Relaxed structures: Fm-3m PaN(110) on F-43m InAs(110)

3 cells of PaN(110) on 2 of InAs(110), with [1-1-2] along [001]; the film is strained by +0.7% and +0.7% in the plane and −0.9% along its normal. The learned potential PET-MAD placed the film on the substrate, for up to three pairs of terminations. DFT then relaxed up to 6 Å on each side of the interface, with the rest of the substrate held and the rest of the film rigid, and the same atoms of each slab alone.

The interface (22 As, 22 In, 21 N and 21 Pa atoms), relaxed in r2SCAN+rVV10:
86
Lattice="0 6.0877 0 -8.6093 0 0 0 0 48" pbc="T T F"
As -6.452 1.722 6.775
As -2.147 1.722 6.775
In -8.607 0.433 7.508
In -4.302 0.433 7.508
In -6.447 3.034 9.087
In -2.143 3.034 9.087
As -8.6 4.554 9.209
As -4.296 4.554 9.209
As -6.453 1.553 11.303
As -2.148 1.553 11.303
In -8.606 0.021 11.362
In -4.301 0.021 11.362
In -6.457 3.044 13.479
In -2.152 3.044 13.479
As -4.305 4.566 13.479
As 0 4.566 13.479
In -4.305 0 15.631
In 0 0 15.631
As -6.457 1.522 15.631
As -2.152 1.522 15.631
In -6.457 3.044 17.783
In -2.152 3.044 17.783
As -4.305 4.566 17.783
As 0 4.566 17.783
In -4.305 0 19.936
In 0 0 19.936
As -6.457 1.522 19.936
As -2.152 1.522 19.936
In -6.457 3.044 22.088
In -2.152 3.044 22.088
As -4.305 4.566 22.088
As 0 4.566 22.088
In -8.57 0.036 24.22
As -2.152 1.496 24.227
In -4.309 6.067 24.241
As -6.422 1.553 24.275
In -2.148 3.055 26.339
As -8.59 4.534 26.323
As -4.277 4.61 26.427
In -6.415 3.029 26.482
As -2.095 1.752 28.643
In -0.06 5.856 28.559
In -4.183 0.047 28.654
As -6.537 1.584 28.706
Pa -0.211 1.905 30.891
Pa -3.29 3.705 30.857
Pa -6.296 5.766 30.971
N -7.565 3.769 31.233
N -4.577 1.932 31.322
N -2.058 5.471 31.291
N -1.87 2.741 32.532
N -4.697 4.755 32.531
N -7.605 0.72 32.626
Pa -3.282 0.688 32.654
Pa -6.122 2.753 32.741
Pa -0.449 4.78 32.703
N -4.696 1.715 34.438
Pa -0.423 1.728 34.402
Pa -3.285 3.749 34.439
Pa -6.154 5.784 34.421
N -1.866 5.783 34.429
N -7.601 3.765 34.455
N -7.594 0.705 36.161
Pa -3.289 0.705 36.161
Pa -6.159 2.734 36.161
N -1.854 2.734 36.161
N -4.724 4.763 36.161
Pa -0.419 4.763 36.161
N -4.719 1.73 37.824
N -7.589 3.759 37.824
N -1.849 5.788 37.824
Pa -0.412 1.718 37.898
Pa -3.282 3.747 37.898
Pa -6.152 5.777 37.898
N -7.61 0.699 39.715
Pa -3.302 0.693 39.689
Pa -6.172 2.722 39.689
N -1.87 2.728 39.715
N -4.74 4.757 39.715
Pa -0.432 4.751 39.689
N -4.657 1.819 41.114
N -7.527 3.848 41.114
N -1.787 5.877 41.114
Pa -0.452 1.687 41.226
Pa -3.321 3.716 41.226
Pa -6.191 5.745 41.226

The strained slab of Fm-3m PaN(110) alone (21 N and 21 Pa atoms), relaxed in r2SCAN+rVV10:
42
Lattice="0 6.0877 0 -8.6093 0 0 0 0 24" pbc="T T F"
Pa -0.371 1.699 6.862
Pa -3.243 3.737 6.864
Pa -6.126 5.742 6.862
N -4.526 1.914 7.046
N -7.415 3.916 7.041
N -1.666 5.96 7.045
N -7.567 0.658 8.435
N -1.824 2.687 8.434
N -4.697 4.717 8.436
Pa -3.242 0.69 8.525
Pa -6.109 2.714 8.527
Pa -0.373 4.747 8.531
N -4.682 1.692 10.293
Pa -0.37 1.704 10.268
N -7.551 3.72 10.293
Pa -3.239 3.734 10.267
Pa -6.11 5.761 10.265
N -1.815 5.754 10.293
N -7.544 0.69 12.004
Pa -3.239 0.69 12.004
Pa -6.109 2.719 12.004
N -1.804 2.719 12.004
N -4.674 4.748 12.004
Pa -0.369 4.748 12.004
N -4.669 1.715 13.667
Pa -0.362 1.703 13.741
N -7.539 3.744 13.667
Pa -3.232 3.732 13.741
Pa -6.102 5.761 13.741
N -1.799 5.773 13.667
Pa -3.252 0.677 15.532
Pa -6.122 2.707 15.532
Pa -0.382 4.736 15.532
N -7.56 0.683 15.558
N -1.82 2.712 15.558
N -4.69 4.742 15.558
N -4.607 1.803 16.957
N -7.477 3.833 16.957
N -1.737 5.862 16.957
Pa -0.401 1.672 17.069
Pa -3.271 3.701 17.069
Pa -6.141 5.73 17.069
